Relaxed surfaces of Pd4Sb3Te5 (R3)

Miller indices refer to the conventional cell with roughly a = 9.3 Å, c = 11.5 Å. A slab's termination, or an adsorbate's site, needn't be the most stable one. Unless it was free, the lattice is the bulk crystal's, which may come from another functional.

A (10-11) slab (8 Pd, 6 Sb and 10 Te atoms), relaxed in r2SCAN+rVV10 with the first 12 atoms held:
24
Lattice="6.5936 0 0 -0.0098 6.5936 0 0 0 25.8492" pbc="T T F"
Sb 2.445 0.818 10.449
Te 5.759 2.476 10.466
Pd 3.249 3.278 11.286
Pd 0.011 6.573 11.263
Sb 0.827 4.15 12.102
Te 4.106 5.778 12.116
Te 4.136 2.454 13.734
Te 0.812 0.836 13.761
Pd 3.311 0.007 14.623
Pd 6.582 3.344 14.561
Te 2.436 4.152 15.429
Sb 5.76 5.766 15.433
Te 1.047 0.9 7.136
Te 4.42 2.421 7.058
Pd 3.476 0.091 8.1
Pd 0.17 3.302 8.071
Te 2.649 4.126 8.565
Sb 5.945 5.799 8.695
Sb 2.693 0.774 17.219
Te 6.015 2.48 17.241
Pd 3.51 3.314 17.732
Pd 0.233 6.504 17.741
Sb 1.223 4.227 18.679
Te 4.395 5.682 18.746

A (10-11) slab (8 Pd, 6 Sb and 10 Te atoms), relaxed in r2SCAN+rVV10 with the first 12 atoms held:
24
Lattice="6.5936 0 0 -0.0098 6.5936 0 0 0 25.8567" pbc="T T F"
Te 4.126 2.464 10.424
Te 0.802 0.846 10.452
Pd 3.301 0.017 11.313
Pd 6.572 3.354 11.252
Te 2.426 4.161 12.12
Sb 5.75 5.776 12.123
Sb 2.425 0.837 13.734
Te 5.739 2.496 13.75
Pd -0.009 6.593 14.547
Pd 3.23 3.297 14.57
Sb 0.807 4.17 15.386
Te 4.087 5.797 15.4
Te 5.468 2.459 7.087
Sb 2.04 0.996 7.168
Pd 6.351 0.08 8.11
Pd 3.017 3.253 8.127
Sb 0.578 4.136 8.625
Te 3.825 5.823 8.594
Te 0.623 0.789 17.209
Te 3.928 2.496 17.337
Pd 6.41 3.379 17.761
Pd 3.13 6.505 17.812
Sb 5.47 5.684 18.73
Te 2.191 4.19 18.823

A (2-1-13) slab (16 Pd, 12 Sb and 20 Te atoms), relaxed in r2SCAN+rVV10 with the first 16 atoms held:
48
Lattice="6.5936 0 0 0.0098 14.735 0 0 0 26.1009" pbc="T T F"
Te 2.507 9.96 11.572
Te 4.177 13.651 11.595
Pd 3.364 1.495 11.915
Pd 0.009 8.842 11.903
Te 2.477 4.053 12.269
Sb 4.178 7.74 12.29
Sb 0.853 12.934 13.041
Sb 5.787 1.836 13.06
Pd 0.032 4.396 13.436
Pd 3.312 11.837 13.427
Te 0.864 7.015 13.782
Te 5.811 10.696 13.784
Te 2.507 1.122 14.522
Te 4.177 4.813 14.545
Pd 0.009 0.004 14.854
Pd 3.374 7.391 14.865
Te 1.462 10.274 7.321
Sb 0.934 1.14 7.517
Te 5.653 13.747 7.945
Pd 3.217 0.009 8.128
Te 3.958 7.591 8.443
Pd 6.241 8.84 8.487
Te 2.385 4.186 8.553
Te 2.228 12.483 9
Pd 3.429 10.103 9.099
Pd 0.065 2.942 9.205
Sb 4.136 2.07 9.33
Sb 0.828 7.115 10.051
Sb 5.711 10.671 10.199
Pd 3.275 5.961 10.502
Pd 6.601 13.154 10.489
Te 5.791 4.885 10.805
Te 0.89 0.999 10.873
Sb 4.202 13.641 15.096
Te 2.491 10.027 15.454
Sb 1.027 3.971 16.001
Sb 5.781 7.911 15.99
Pd 3.478 2.911 16.334
Pd 6.576 10.476 16.345
Te 5.896 1.754 16.741
Te 0.755 12.992 16.956
Pd 0.139 5.926 17.371
Te 2.593 6.924 17.499
Te 4.202 10.892 17.571
Pd 3.328 13.397 17.585
Sb 4.451 4.812 17.992
Te 2.783 1.157 18.407
Sb 5.322 14.507 18.844

A (10-14) slab (16 Pd, 12 Sb and 20 Te atoms), relaxed in r2SCAN+rVV10 with the first 21 atoms held:
48
Lattice="9.3179 0 0 0 11.4148 0 0 0 25.0158" pbc="T T F"
Te 5.822 6.191 10.509
Sb 8.15 9.016 10.514
Te 0 1.419 11.135
Pd 2.358 0.043 11.174
Te 2.331 4.289 11.183
Sb 2.306 7.159 11.173
Te 4.659 10.008 11.211
Pd 7.004 11.386 11.199
Sb 8.18 5.252 11.848
Te 5.824 2.391 11.855
Pd 0 7.606 12.485
Pd 4.615 7.63 12.53
Sb 3.491 1.41 13.209
Te 1.163 10 13.204
Te 4.659 5.228 13.83
Te 0 2.402 13.907
Pd 2.345 3.78 13.894
Pd 7.017 3.851 13.869
Te 6.99 8.097 13.878
Sb 6.965 10.967 13.868
Te 1.165 6.199 14.55
Te 1.366 2.927 7.688
Sb 3.487 4.993 7.72
Te 4.709 8.255 7.709
Te 9.264 6.149 8.33
Te 6.678 0.361 8.478
Sb 6.895 3.251 8.451
Pd 2.362 7.242 8.567
Pd 4.227 10.71 8.614
Pd 7.052 7.516 8.685
Te 1.392 9.831 8.99
Sb 3.382 1.626 9.239
Pd 4.684 3.838 9.863
Pd 9.227 3.822 9.85
Sb 3.583 9.159 14.455
Pd 4.714 0.047 15.191
Pd 9.308 11.316 15.208
Sb 8.088 5.272 15.918
Te 5.814 2.475 16.067
Pd 2.383 7.771 16.278
Pd 8.489 2.668 16.426
Sb 1.847 3.271 16.52
Pd 6.992 7.731 16.493
Te 2.385 0.509 16.607
Te 4.647 6.44 16.595
Te 0.034 9.008 16.843
Te 5.844 10.096 17.292
Sb 8.23 0.239 17.627
